Relaxed point defects in SmZnAsO (R-3m)

Each is one defect in a periodic cell, named by the atoms that it adds and removes. Nearby atoms may have rearranged, and its site needn't be the most stable one. Unless it was free, the lattice is the bulk crystal's, which may come from another functional.

One interstitial As atom (As15O14Sm14Zn14, charge -2, atomic moments summing to 0.8 μB), loosely relaxed in r2SCAN:
57
Lattice="-10.0188 -3.4706 0 -8.0151 6.9413 0 -2.0038 -1.1569 -10.4514" pbc="T T T"
O -10.168 -3.392 -9.603
O -11.982 -0.021 -9.562
O -3.973 0.014 -9.59
O -8.047 0.075 -9.567
O -10.064 3.401 -9.565
O -16.051 -0.302 -9.511
O -13.776 3.638 -9.521
Sm -12.039 -2.296 -9.029
Sm -7.972 -2.303 -9.043
Sm -18.023 1.065 -9.041
Sm -10.026 1.143 -9.007
Sm -6.009 1.05 -9.01
Sm -14.009 1.155 -8.967
Sm -11.927 4.67 -9.003
As -14.016 -1.165 -6.924
As -9.996 -1.167 -6.94
As -5.994 -1.183 -6.914
As -16.019 2.307 -6.92
As -12.018 2.301 -6.924
As -8.012 2.299 -6.905
As -9.972 5.784 -6.926
Zn -9.988 -3.459 -6.128
Zn -12.003 -0.008 -6.121
Zn -7.993 -0.009 -6.121
Zn -3.983 -0.008 -6.132
Zn -14.02 3.461 -6.09
Zn -10.015 3.474 -6.122
Zn -6.004 3.467 -6.135
Zn -16.041 2.322 -4.361
Zn -14.052 -1.156 -4.331
Zn -10.046 -1.15 -4.336
Zn -6.021 -1.156 -4.319
Zn -12.057 2.305 -4.327
Zn -8.043 2.321 -4.318
Zn -10.025 5.786 -4.332
As -10.027 -3.456 -3.53
As -12.051 0.01 -3.519
As -8.028 0.005 -3.53
As -4.013 0.01 -3.546
As -14.04 3.476 -3.531
As -10.071 3.476 -3.526
As -6.03 3.495 -3.54
Sm -8.039 -2.318 -1.486
Sm -14.066 1.143 -1.412
Sm -10.006 1.138 -1.428
Sm -1.997 1.168 -1.447
Sm -6.017 1.266 -1.445
Sm -8.115 4.584 -1.449
Sm -12.037 4.718 -1.408
O -10.063 -1.136 -0.893
O -5.984 -0.853 -0.943
O -16.281 2.141 -0.93
O -11.876 2.233 -0.851
O -3.978 2.236 -0.888
O -8.054 2.3 -0.864
O -9.977 5.852 -0.886
As -14.029 3.471 -0.001

One interstitial Sm atom (As14O14Sm15Zn14, charge +3), relaxed in r2SCAN:
57
Lattice="-10.0188 -3.4706 0 -8.0151 6.9413 0 -2.0038 -1.1569 -10.4514" pbc="T T T"
O -10.024 -3.463 -9.581
O -16.03 -0.006 -9.617
O -12.034 0.024 -9.578
O -8.015 -0.005 -9.597
O -3.995 -0.025 -9.559
O -14.022 3.493 -9.565
O -10.032 3.476 -9.573
Sm -18.032 1.144 -9.059
Sm -14.045 1.161 -9.057
Sm -6.006 1.15 -9.061
Sm -12.016 4.616 -9.065
Sm -12.008 -2.296 -9.018
Sm -8.036 -2.301 -9.031
Sm -10.012 1.143 -9.029
As -10.015 -1.154 -6.956
As -14.018 -1.008 -6.999
As -16.171 2.248 -6.994
As -7.883 2.218 -6.998
As -6.05 -1.161 -6.889
As -12.008 2.263 -6.88
As -9.983 5.808 -6.881
Zn -4.018 0.255 -6.351
Zn -14.237 3.324 -6.339
Zn -9.777 3.357 -6.34
Zn -9.994 -3.403 -6.072
Zn -11.979 -0.043 -6.067
Zn -8.065 -0.018 -6.068
Zn -6.01 3.47 -6.081
Sm -12.021 4.628 -5.228
Zn -10.02 -1.162 -4.375
Zn -14.074 -1.109 -4.392
Zn -16.049 2.248 -4.387
Zn -7.966 2.329 -4.385
Zn -6.249 -1.035 -4.116
Zn -12.008 2.058 -4.1
Zn -9.806 5.931 -4.115
As -4.022 0.053 -3.578
As -14.057 3.451 -3.574
As -9.982 3.476 -3.565
As -9.875 -3.405 -3.462
As -12.033 -0.15 -3.461
As -8.148 0.095 -3.458
As -6.017 3.471 -3.502
Sm -8.015 -2.299 -1.397
Sm -14.042 1.143 -1.44
Sm -10.025 1.168 -1.396
Sm -6.018 1.173 -1.428
Sm -1.983 1.159 -1.399
Sm -12.03 4.642 -1.39
Sm -7.995 4.616 -1.424
O -5.999 -1.159 -0.882
O -16.025 2.307 -0.876
O -12.036 2.344 -0.898
O -8.016 2.321 -0.86
O -3.998 2.293 -0.878
O -10.023 5.768 -0.891
O -10.019 -1.146 -0.841

One interstitial Sm atom (As14O14Sm15Zn14, charge +2, atomic moments summing to 0.6 μB), loosely relaxed in r2SCAN:
57
Lattice="-10.0188 -3.4706 0 -8.0151 6.9413 0 -2.0038 -1.1569 -10.4514" pbc="T T T"
O -10.021 -3.461 -9.584
O -16.026 0 -9.611
O -12.029 0.024 -9.578
O -8.02 -0.001 -9.597
O -4.002 -0.017 -9.574
O -14.027 3.491 -9.566
O -10.032 3.472 -9.577
Sm -18.036 1.146 -9.053
Sm -6.009 1.154 -9.058
Sm -12.016 4.628 -9.062
Sm -12.01 -2.301 -9.023
Sm -8.039 -2.295 -9.023
Sm -14.036 1.161 -9.042
Sm -10.016 1.15 -9.024
As -14.016 -1.037 -6.991
As -16.163 2.244 -6.989
As -7.891 2.214 -6.991
As -10.039 -1.157 -6.947
As -6.074 -1.149 -6.923
As -12.017 2.288 -6.896
As -9.952 5.804 -6.926
Zn -4.003 0.204 -6.371
Zn -14.251 3.365 -6.34
Zn -9.767 3.387 -6.327
Zn -9.999 -3.419 -6.073
Zn -11.995 -0.011 -6.074
Zn -8.074 -0.031 -6.076
Zn -6.002 3.459 -6.09
Sm -12.02 4.629 -5.229
Zn -10.029 -1.154 -4.366
Zn -14.052 -1.146 -4.383
Zn -16.044 2.254 -4.383
Zn -7.958 2.338 -4.38
Zn -6.258 -1.073 -4.13
Zn -12.023 2.112 -4.085
Zn -9.797 5.902 -4.113
As -4.016 0.028 -3.56
As -9.883 -3.403 -3.466
As -12.033 -0.118 -3.468
As -8.14 0.096 -3.466
As -14.092 3.452 -3.531
As -9.956 3.47 -3.531
As -5.991 3.467 -3.51
Sm -8.012 -2.298 -1.405
Sm -14.039 1.15 -1.435
Sm -10.022 1.166 -1.399
Sm -6.017 1.166 -1.432
Sm -1.995 1.16 -1.415
Sm -12.027 4.633 -1.393
Sm -7.99 4.612 -1.43
O -5.997 -1.154 -0.878
O -16.028 2.308 -0.873
O -12.029 2.338 -0.882
O -8.011 2.318 -0.858
O -4.004 2.295 -0.879
O -10.017 5.771 -0.888
O -10.023 -1.151 -0.847

One interstitial Zn atom (As14O14Sm14Zn15, charge +2), loosely relaxed in r2SCAN:
57
Lattice="-10.0188 -3.4706 0 -8.0151 6.9413 0 -2.0038 -1.1569 -10.4514" pbc="T T T"
O -10.026 -3.469 -9.576
O -16.027 -0.007 -9.605
O -12.029 0.025 -9.574
O -8.013 -0.006 -9.586
O -3.999 -0.003 -9.575
O -14.02 3.485 -9.575
O -10.023 3.477 -9.583
Sm -18.03 1.141 -9.051
Sm -12.016 -2.299 -9.02
Sm -8.028 -2.316 -9.027
Sm -14.041 1.163 -9.041
Sm -10.01 1.152 -9.031
Sm -6.004 1.155 -9.046
Sm -12.013 4.629 -9.046
As -14.007 -1.085 -6.965
As -16.1 2.28 -6.969
As -7.953 2.253 -6.973
As -10.008 -1.158 -6.939
As -5.992 -1.168 -6.902
As -12.021 2.33 -6.906
As -10.008 5.777 -6.906
Zn -3.985 0.132 -6.214
Zn -14.147 3.404 -6.221
Zn -9.888 3.416 -6.229
Zn -10.009 -3.435 -6.092
Zn -11.984 0.005 -6.092
Zn -8.022 -0.02 -6.083
Zn -6.009 3.465 -6.116
Zn -12.026 4.622 -5.224
Zn -14.064 -1.154 -4.364
Zn -16.032 2.274 -4.367
Zn -8.012 2.329 -4.375
Zn -10.022 -1.164 -4.34
Zn -6.143 -1.094 -4.238
Zn -12.041 2.177 -4.237
Zn -9.901 5.861 -4.247
As -4.012 -0.012 -3.553
As -14.029 3.483 -3.554
As -10.042 3.49 -3.558
As -9.946 -3.442 -3.488
As -12.04 -0.073 -3.489
As -8.079 0.059 -3.484
As -6.023 3.469 -3.514
Sm -8.022 -2.297 -1.405
Sm -14.029 1.144 -1.437
Sm -10.03 1.169 -1.407
Sm -6.019 1.161 -1.424
Sm -1.988 1.157 -1.414
Sm -12.027 4.635 -1.408
Sm -8.004 4.632 -1.425
O -6.008 -1.164 -0.871
O -10.021 -1.141 -0.852
O -16.019 2.312 -0.881
O -12.033 2.328 -0.88
O -8.017 2.32 -0.869
O -4.003 2.293 -0.878
O -10.023 5.778 -0.878

One interstitial Zn atom (As14O14Sm14Zn15, charge +1, atomic moments summing to 0.6 μB), loosely relaxed in r2SCAN:
57
Lattice="-10.0188 -3.4706 0 -8.0151 6.9413 0 -2.0038 -1.1569 -10.4514" pbc="T T T"
O -10.018 -3.465 -9.59
O -16.027 -0.004 -9.597
O -12.027 0.006 -9.587
O -8.018 -0.002 -9.592
O -4.003 -0.004 -9.579
O -14.022 3.48 -9.58
O -10.023 3.477 -9.581
Sm -12.015 -2.31 -9.024
Sm -8.021 -2.314 -9.027
Sm -18.028 1.15 -9.035
Sm -14.03 1.161 -9.031
Sm -10.017 1.151 -9.027
Sm -6.009 1.152 -9.033
Sm -12.018 4.628 -9.037
As -14.022 -1.111 -6.956
As -16.077 2.282 -6.959
As -7.964 2.276 -6.964
As -10.014 -1.156 -6.947
As -6.033 -1.16 -6.924
As -12.011 2.293 -6.938
As -9.98 5.798 -6.923
Zn -3.996 0.092 -6.218
Zn -14.105 3.407 -6.221
Zn -9.917 3.431 -6.225
Zn -9.993 -3.436 -6.106
Zn -11.999 -0.012 -6.108
Zn -8.036 -0.001 -6.103
Zn -6.008 3.464 -6.113
Zn -12.024 4.627 -5.225
Zn -14.045 -1.143 -4.35
Zn -7.999 2.322 -4.357
Zn -10.023 -1.159 -4.345
Zn -16.052 2.279 -4.35
Zn -6.111 -1.105 -4.239
Zn -12.031 2.222 -4.238
Zn -9.941 5.854 -4.24
As -9.973 -3.44 -3.497
As -12.026 -0.043 -3.5
As -8.069 0.042 -3.493
As -4.018 0.024 -3.52
As -14.059 3.463 -3.536
As -10.001 3.481 -3.531
As -6.014 3.467 -3.511
Sm -8.021 -2.31 -1.421
Sm -14.031 1.154 -1.434
Sm -10.024 1.167 -1.42
Sm -6.009 1.16 -1.428
Sm -1.999 1.158 -1.423
Sm -12.026 4.634 -1.416
Sm -8.012 4.628 -1.427
O -6.009 -1.164 -0.873
O -10.02 -1.149 -0.86
O -16.029 2.305 -0.867
O -12.027 2.325 -0.875
O -8.011 2.314 -0.864
O -4.004 2.311 -0.866
O -10.023 5.78 -0.873

O in place of one As atom (As13O15Sm14Zn14, charge +1), loosely relaxed in r2SCAN:
56
Lattice="-10.0188 -3.4706 0 -8.0151 6.9413 0 -2.0038 -1.1569 -10.4514" pbc="T T T"
O -10.043 -3.496 -9.567
O -16.038 0.009 -9.598
O -12.024 -0.017 -9.588
O -8.019 0.004 -9.575
O -3.967 -0.013 -9.563
O -14.022 3.482 -9.584
O -10.023 3.514 -9.561
Sm -12.007 -2.312 -9.034
Sm -8.007 -2.317 -9.004
Sm -18.026 1.147 -9.03
Sm -10.024 1.144 -8.999
Sm -14.026 1.159 -9.01
Sm -6.015 1.166 -9.008
Sm -12.037 4.623 -9.044
O -10 5.792 -6.975
As -10.026 -1.25 -6.924
As -13.939 -1.218 -6.926
As -5.925 -1.12 -6.927
As -16.109 2.269 -6.925
As -12 2.418 -6.926
As -8.083 2.379 -6.927
Zn -10.286 -3.651 -6.231
Zn -3.688 -0.154 -6.235
Zn -10.023 3.842 -6.23
Zn -8.017 0.018 -6.132
Zn -11.967 0.071 -6.142
Zn -5.976 3.4 -6.149
Zn -14.09 3.495 -6.146
Zn -6.031 -1.162 -4.336
Zn -14.014 -1.146 -4.338
Zn -10.03 -1.132 -4.334
Zn -16.027 2.29 -4.333
Zn -12.052 2.325 -4.332
Zn -8 2.317 -4.337
Zn -10.018 5.783 -3.991
As -10.012 -3.454 -3.599
As -4.014 0.001 -3.602
As -10.022 3.47 -3.602
As -12.026 0.022 -3.517
As -8.014 0.012 -3.521
As -14.042 3.48 -3.516
As -6.001 3.465 -3.51
Sm -14.018 1.154 -1.453
Sm -8.012 -2.314 -1.434
Sm -10.017 1.16 -1.439
Sm -6.018 1.165 -1.425
Sm -1.997 1.177 -1.429
Sm -12.045 4.618 -1.434
Sm -8.009 4.632 -1.429
O -10.01 -1.155 -0.874
O -6.02 -1.161 -0.851
O -16.035 2.306 -0.872
O -12.008 2.32 -0.857
O -3.995 2.289 -0.852
O -10.032 5.784 -0.882
O -8.019 2.334 -0.846

O in place of one Sm atom (As14O15Sm13Zn14, charge -3), loosely relaxed in r2SCAN:
56
Lattice="-10.0188 -3.4706 0 -8.0151 6.9413 0 -2.0038 -1.1569 -10.4514" pbc="T T T"
O -12.017 -0.121 -9.686
O -4.041 0.457 -9.65
O -14.516 3.264 -9.723
O -9.53 3.296 -9.704
O -10.002 -3.408 -9.61
O -16.041 0.03 -9.624
O -8.016 0.041 -9.618
Sm -13.953 1.201 -9.082
Sm -10.083 1.229 -9.052
Sm -12.034 -2.304 -9.041
Sm -8.047 -2.262 -9.044
Sm -17.975 1.207 -9.039
Sm -6.047 1.222 -9.044
O -12.032 2.271 -8.457
As -5.994 -1.089 -7.026
As -10.012 5.832 -7.008
As -10.046 -1.06 -6.923
As -13.992 -1.05 -6.903
As -16.016 2.379 -6.903
As -8.005 2.379 -6.909
As -12.023 2.471 -6.649
Zn -3.987 0.057 -6.273
Zn -10.049 -3.406 -6.179
Zn -7.977 0.047 -6.195
Zn -16.018 0.067 -6.133
Zn -14.051 3.614 -6.144
Zn -9.974 3.596 -6.132
Zn -12.011 0.143 -6.005
Zn -9.998 -1.146 -4.362
Zn -5.994 -1.084 -4.446
Zn -8.028 2.324 -4.355
Zn -10.031 5.858 -4.406
Zn -14.088 -1.135 -4.341
Zn -16.052 2.35 -4.341
Zn -12.013 2.296 -3.721
As -4.019 0.037 -3.555
As -10.025 -3.433 -3.521
As -12.037 -0.07 -3.452
As -8.006 0.02 -3.549
As -14.034 3.542 -3.536
As -9.989 3.539 -3.527
As -6.048 3.528 -3.494
Sm -7.976 -2.259 -1.464
Sm -9.986 1.09 -1.468
Sm -6.049 1.223 -1.453
Sm -2.022 1.128 -1.351
Sm -14.063 1.177 -1.439
Sm -11.996 4.724 -1.378
Sm -8.055 4.704 -1.366
O -11.971 2.275 -0.973
O -10.027 5.807 -0.979
O -9.968 -1.222 -0.921
O -6.047 -1.024 -0.928
O -8.086 2.295 -0.912
O -15.958 2.44 -0.918
O -4.094 2.357 -0.908

O in place of one Sm atom (As14O15Sm13Zn14, charge -5), loosely relaxed in r2SCAN:
56
Lattice="-10.0188 -3.4706 0 -8.0151 6.9413 0 -2.0038 -1.1569 -10.4514" pbc="T T T"
O -3.929 0.566 -9.583
O -14.431 3.117 -9.578
O -9.575 3.269 -9.611
O -9.964 -3.496 -9.531
O -16.001 -0.013 -9.526
O -11.969 -0.028 -9.532
O -8.17 0.044 -9.515
Sm -7.902 -2.278 -9.077
Sm -6.037 1.014 -9.097
Sm -11.927 -2.303 -8.989
Sm -14.013 1.047 -8.99
Sm -17.947 1.146 -8.991
Sm -10.027 1.189 -8.995
As -5.949 -1.2 -6.966
As -9.982 5.736 -6.964
As -9.957 -1.184 -6.866
As -12.006 2.29 -6.932
As -7.953 2.284 -6.882
As -13.992 -1.182 -6.845
As -15.995 2.313 -6.838
Zn -3.957 -0.056 -6.198
Zn -10.002 3.446 -6.159
Zn -10.027 -3.511 -6.07
Zn -11.969 0.014 -6.062
Zn -7.912 -0.035 -6.104
Zn -13.96 3.47 -6.139
Zn -5.971 3.474 -6.056
Zn -6.001 -1.175 -4.384
Zn -9.982 5.748 -4.355
Zn -13.998 -1.188 -4.293
Zn -9.978 -1.193 -4.279
Zn -11.992 2.234 -4.329
Zn -15.997 2.325 -4.263
Zn -8.012 2.315 -4.306
As -3.986 -0.038 -3.567
As -10.017 -3.484 -3.455
As -7.973 -0.001 -3.503
As -13.951 3.484 -3.496
As -10.02 3.455 -3.505
As -5.977 3.456 -3.475
As -11.99 -0.071 -3.434
Sm -8.024 -2.338 -1.41
Sm -9.98 1.11 -1.396
Sm -13.947 1.224 -1.398
Sm -5.873 1.068 -1.348
Sm -7.923 4.569 -1.346
Sm -2.165 0.96 -1.181
Sm -11.915 4.858 -1.183
O -9.8 5.658 -0.974
O -6.184 -1.197 -0.913
O -8.045 2.253 -0.869
O -15.927 2.35 -0.859
O -4.114 2.521 -0.915
O -9.854 -1.129 -0.831
O -11.926 2.182 -0.837
O -4.036 0.041 -0.167

O in place of one Zn atom (As14O15Sm14Zn13, charge -2), loosely relaxed in r2SCAN:
56
Lattice="-10.0188 -3.4706 0 -8.0151 6.9413 0 -2.0038 -1.1569 -10.4514" pbc="T T T"
O -9.997 -3.396 -9.651
O -12.022 0.122 -9.666
O -16.048 0.044 -9.596
O -7.992 0.032 -9.61
O -4.037 0.153 -9.621
O -14.024 3.521 -9.608
O -10.026 3.491 -9.625
Sm -8.014 -2.271 -9.055
Sm -12.023 -2.225 -9.118
Sm -18.05 1.243 -9.067
Sm -10.003 1.181 -9.077
Sm -14.039 1.21 -9.043
Sm -6.02 1.217 -9.039
Sm -12.015 4.754 -9.022
As -2.001 -0.98 -7.163
As -10.019 -1.13 -6.963
As -16.057 2.393 -6.961
As -12.019 2.379 -6.997
As -8.041 2.386 -6.957
As -14.027 -1.113 -6.942
As -5.992 -1.073 -6.943
Zn -10.031 3.759 -6.427
Zn -12.013 0.05 -6.161
Zn -8.036 0.041 -6.157
Zn -16.013 0.083 -6.175
Zn -14.031 3.546 -6.176
Zn -10.105 -3.47 -6.053
Zn -3.908 0.006 -6.043
Zn -12.103 2.215 -4.405
Zn -7.864 2.2 -4.366
Zn -10.032 -1.223 -4.285
Zn -5.94 -1.135 -4.281
Zn -4.027 2.227 -4.27
Zn -16.07 2.396 -4.295
As -9.975 3.225 -4.022
As -10.121 -3.541 -3.558
As -13.989 3.469 -3.556
As -5.997 3.505 -3.557
As -7.998 -0.06 -3.549
As -3.902 -0.082 -3.542
As -12.046 -0.027 -3.542
O -10.03 3.674 -2.169
Sm -8.03 -2.284 -1.496
Sm -5.976 1.156 -1.494
Sm -2.001 1.221 -1.481
Sm -10.015 1.346 -1.549
Sm -8.085 4.662 -1.463
Sm -14.038 1.198 -1.45
Sm -11.96 4.678 -1.447
O -10.006 -1.106 -0.928
O -6.028 -1.111 -0.888
O -12.099 2.325 -0.877
O -7.927 2.307 -0.906
O -16.007 2.368 -0.889
O -4.031 2.365 -0.894
O -10.009 5.962 -0.797

As in place of one O atom (As15O13Sm14Zn14, charge -1), relaxed in r2SCAN:
56
Lattice="-10.0188 -3.4706 0 -8.0151 6.9413 0 -2.0038 -1.1569 -10.4514" pbc="T T T"
O -10.07 -3.464 -9.595
O -16.022 -0.002 -9.586
O -11.997 0.038 -9.594
O -7.988 -0.027 -9.599
O -4.01 0.245 -9.554
O -14.305 3.327 -9.575
O -9.747 3.346 -9.565
Sm -12.022 -2.267 -9.007
Sm -8.069 -2.336 -9.022
Sm -14.031 1.139 -9.018
Sm -9.975 1.146 -9.02
Sm -17.993 1.165 -9.007
Sm -6.028 1.178 -9.011
Sm -11.991 4.69 -8.7
As -6.039 -1.153 -6.953
As -12.005 2.301 -6.984
As -14.021 -1.157 -6.94
As -10.016 -1.148 -6.947
As -16.034 2.305 -6.935
As -7.989 2.309 -6.925
As -9.982 5.802 -6.909
Zn -12.02 0.004 -6.156
Zn -14.025 3.461 -6.175
Zn -9.99 -3.44 -6.081
Zn -8.031 0.017 -6.115
Zn -4.007 0.002 -6.103
Zn -9.988 3.476 -6.107
Zn -5.989 3.471 -6.134
Zn -13.993 -1.179 -4.368
Zn -16.092 2.288 -4.362
Zn -12.023 2.346 -4.373
Zn -10.016 -1.165 -4.338
Zn -6.03 -1.159 -4.336
Zn -8.008 2.304 -4.339
Zn -10.033 5.771 -4.169
As -12.011 0.049 -3.581
As -4.033 0.002 -3.555
As -14.082 3.449 -3.6
As -10.015 3.45 -3.555
As -5.964 3.442 -3.554
As -10.029 -3.456 -3.526
As -8.02 0 -3.531
Sm -14.021 1.153 -1.455
Sm -8.088 -2.306 -1.446
Sm -12.024 -2.019 -1.431
Sm -5.976 1.105 -1.447
Sm -9.98 1.218 -1.443
Sm -12.304 4.465 -1.44
Sm -7.731 4.483 -1.432
O -6.134 -1.162 -0.889
O -9.982 -1.056 -0.876
O -12.04 2.215 -0.886
O -7.948 2.225 -0.882
O -15.918 2.354 -0.878
O -4.067 2.375 -0.879
As -10.025 5.758 -0.912

As in place of one Sm atom (As15O14Sm13Zn14, charge -2), loosely relaxed in r2SCAN:
56
Lattice="-10.0188 -3.4706 0 -8.0151 6.9413 0 -2.0038 -1.1569 -10.4514" pbc="T T T"
O -9.95 -3.432 -9.575
O -16.056 0.006 -9.58
O -12.015 -0.03 -9.579
O -8.065 0.017 -9.579
O -4.079 0.384 -9.624
O -14.403 3.229 -9.648
O -9.954 3.376 -9.586
As -11.147 4.96 -9.381
Sm -12.029 -2.382 -9.032
Sm -7.994 -2.316 -9.011
Sm -14.051 1.128 -9.013
Sm -10.064 1.119 -9.001
Sm -18.042 1.237 -9.034
Sm -6.069 1.183 -9.014
As -6.013 -1.149 -6.956
As -14.03 -1.17 -6.885
As -10.037 -1.166 -6.901
As -16.04 2.303 -6.885
As -12.04 2.312 -6.95
As -8.047 2.323 -6.915
As -10.045 5.758 -6.897
Zn -14.005 3.502 -6.213
Zn -10.034 -3.482 -6.133
Zn -12.033 0.044 -6.111
Zn -7.991 -0.014 -6.128
Zn -4.03 -0.017 -6.139
Zn -10.065 3.458 -6.124
Zn -6.022 3.458 -6.12
Zn -6.04 -1.16 -4.373
Zn -12.055 2.266 -4.368
Zn -10.036 -1.162 -4.323
Zn -16.027 2.319 -4.32
Zn -8.049 2.307 -4.325
Zn -4.01 2.281 -4.309
Zn -10.05 5.757 -4.266
As -10.031 -3.473 -3.501
As -12.034 -0.031 -3.465
As -8.035 0.002 -3.5
As -4.028 -0.018 -3.482
As -14.02 3.476 -3.508
As -10.053 3.452 -3.489
As -6.027 3.47 -3.508
Sm -8 4.639 -1.468
Sm -8.004 -2.312 -1.427
Sm -14.023 1.147 -1.43
Sm -10.018 1.148 -1.426
Sm -6.036 1.167 -1.433
Sm -1.983 1.175 -1.371
Sm -12.052 4.605 -1.352
O -9.963 -1.147 -0.893
O -6.038 -1.097 -0.888
O -12.004 2.231 -0.88
O -16.001 2.314 -0.88
O -8.04 2.318 -0.861
O -4.092 2.325 -0.883
O -10.012 5.748 -0.876

As in place of one Sm atom (As15O14Sm13Zn14, charge -4), loosely relaxed in r2SCAN:
56
Lattice="-10.0188 -3.4706 0 -8.0151 6.9413 0 -2.0038 -1.1569 -10.4514" pbc="T T T"
O -8.491 2.592 -10.02
O -14.181 -2.39 -9.704
O -9.979 -3.414 -9.573
O -8.163 -0.124 -9.551
O -12.01 -0.019 -9.558
O -15.993 0.132 -9.557
O -14.397 3.225 -9.65
As -11.125 4.904 -9.475
Sm -18.046 1.175 -9.069
Sm -6.309 1.355 -9.082
Sm -8.025 -2.361 -9.011
Sm -12.084 -2.33 -9.003
Sm -14.014 1.117 -9.018
Sm -10.006 1.174 -9.017
As -6.027 -1.102 -7.01
As -10.081 5.762 -6.971
As -10.069 -1.144 -6.873
As -16.06 2.314 -6.879
As -12.035 2.299 -6.929
As -14.074 -1.142 -6.821
As -8.086 2.357 -6.821
Zn -14.005 3.533 -6.256
Zn -10.073 -3.484 -6.126
Zn -8.006 -0.014 -6.119
Zn -4.039 -0.006 -6.144
Zn -10.115 3.509 -6.081
Zn -6.048 3.494 -6.066
Zn -12.074 0.042 -6.044
Zn -6.049 -1.166 -4.404
Zn -10.074 -1.186 -4.29
Zn -12.056 2.21 -4.34
Zn -16.059 2.329 -4.31
Zn -8.07 2.308 -4.283
Zn -4.061 2.284 -4.284
Zn -10.08 5.752 -4.233
As -14.024 3.461 -3.557
As -10.067 -3.495 -3.489
As -8.055 -0.013 -3.508
As -4.063 -0.022 -3.486
As -10.077 3.442 -3.483
As -6.063 3.486 -3.465
As -12.078 -0.083 -3.404
Sm -8.005 -2.269 -1.421
Sm -14.077 1.132 -1.386
Sm -10.093 1.109 -1.405
Sm -6.128 1.197 -1.386
Sm -12.055 4.595 -1.364
Sm -7.903 4.608 -1.28
Sm -2.001 1.139 -1.175
O -10.043 5.689 -1.001
O -9.956 -1.168 -0.886
O -6.033 -1.109 -0.901
O -12.028 2.241 -0.893
O -8.203 2.263 -0.893
O -4.19 2.259 -0.915
O -15.922 2.47 -0.947

As in place of one Sm atom (As15O14Sm13Zn14, charge -6), loosely relaxed in r2SCAN:
56
Lattice="-10.0188 -3.4706 0 -8.0151 6.9413 0 -2.0038 -1.1569 -10.4514" pbc="T T T"
O -14.048 -1.386 -10.321
O -14.485 3.08 -9.583
O -9.601 3.183 -9.639
O -9.997 -3.471 -9.528
O -8.036 -0.064 -9.546
O -11.884 0.012 -9.517
O -16.164 0.069 -9.497
As -4.055 -1.09 -9.355
Sm -12.127 -2.327 -9.095
Sm -14.035 0.91 -9.055
Sm -5.956 1.165 -9.089
Sm -7.98 -2.388 -8.966
Sm -9.951 1.105 -8.995
Sm -18.096 1.17 -8.983
Zn -4.014 -0.229 -7.063
As -12.039 2.315 -7.027
As -10.058 -1.216 -6.868
As -7.979 2.258 -6.899
As -14.039 -1.244 -6.819
As -16.009 2.259 -6.818
As -6.169 -1.182 -6.739
As -9.886 5.757 -6.728
Zn -12.042 0.036 -6.163
Zn -10.027 3.418 -6.186
Zn -6.011 3.425 -6.055
Zn -13.982 3.45 -6.147
Zn -9.954 -3.487 -5.955
Zn -8.104 0.005 -5.994
Zn -12.018 2.242 -4.429
Zn -10.045 -1.219 -4.267
Zn -5.998 -1.16 -4.26
Zn -4.029 2.143 -4.3
Zn -8.011 2.275 -4.294
Zn -16.009 2.311 -4.249
Zn -10.056 5.752 -4.22
As -12.062 -0.048 -3.531
As -13.964 3.418 -3.463
As -10.037 3.371 -3.549
As -5.992 3.444 -3.473
As -10.005 -3.49 -3.382
As -4.019 -0.056 -3.366
As -8.063 -0.029 -3.425
Sm -7.94 -2.384 -1.385
Sm -6.067 1.085 -1.402
Sm -2.026 1.256 -1.401
Sm -8.003 4.565 -1.356
Sm -10.103 1.033 -1.338
Sm -13.912 1.073 -1.313
Sm -11.965 4.626 -1.281
O -9.956 5.501 -1.203
O -9.833 -1.247 -0.917
O -8.066 2.196 -0.873
O -15.96 2.327 -0.859
O -11.963 2.313 -0.914
O -4.242 2.299 -0.912
O -6.042 -1.155 -0.827

As in place of one Zn atom (As15O14Sm14Zn13, charge +1), loosely relaxed in r2SCAN:
56
Lattice="-10.0188 -3.4706 0 -8.0151 6.9413 0 -2.0038 -1.1569 -10.4514" pbc="T T T"
O -10 -3.455 -9.576
O -16.024 0 -9.59
O -12.022 -0.001 -9.575
O -8.023 0.003 -9.573
O -4.019 0.014 -9.591
O -14.023 3.467 -9.58
O -10.009 3.463 -9.586
Sm -12.021 -2.323 -9.026
Sm -8.004 -2.314 -9.005
Sm -14.03 1.146 -9.018
Sm -18.022 1.152 -9.025
Sm -10.014 1.152 -9.011
Sm -6.017 1.162 -9.023
Sm -12.022 4.628 -9.032
As -10.018 5.78 -7.04
As -14.023 -1.151 -6.936
As -10.02 -1.151 -6.936
As -6.017 -1.166 -6.935
As -16.013 2.3 -6.933
As -12.028 2.303 -6.937
As -7.999 2.298 -6.939
Zn -9.99 -3.46 -6.21
Zn -4.023 0.011 -6.208
Zn -10.009 3.449 -6.235
Zn -12.019 0.002 -6.129
Zn -8.014 -0.007 -6.124
Zn -14.017 3.476 -6.127
Zn -6.005 3.467 -6.127
Zn -14.002 -1.114 -4.362
Zn -10.04 -1.127 -4.355
Zn -16.007 2.277 -4.352
Zn -12.057 2.329 -4.353
Zn -7.98 2.315 -4.369
Zn -6.045 -1.162 -4.342
As -10.032 5.763 -4.286
As -9.973 -3.441 -3.506
As -12.02 0.029 -3.505
As -8.033 0.018 -3.513
As -4.051 0.034 -3.498
As -10.01 3.419 -3.479
As -14.036 3.49 -3.51
As -5.997 3.46 -3.503
Sm -7.985 -2.306 -1.401
Sm -10.023 1.133 -1.399
Sm -14.022 1.158 -1.427
Sm -6.027 1.168 -1.403
Sm -2.006 1.173 -1.419
Sm -12.033 4.626 -1.404
Sm -7.999 4.62 -1.414
O -10.012 -1.168 -0.867
O -6.001 -1.152 -0.853
O -16.026 2.318 -0.864
O -12.016 2.321 -0.862
O -8.019 2.31 -0.86
O -4.012 2.307 -0.866
O -10.016 5.78 -0.868
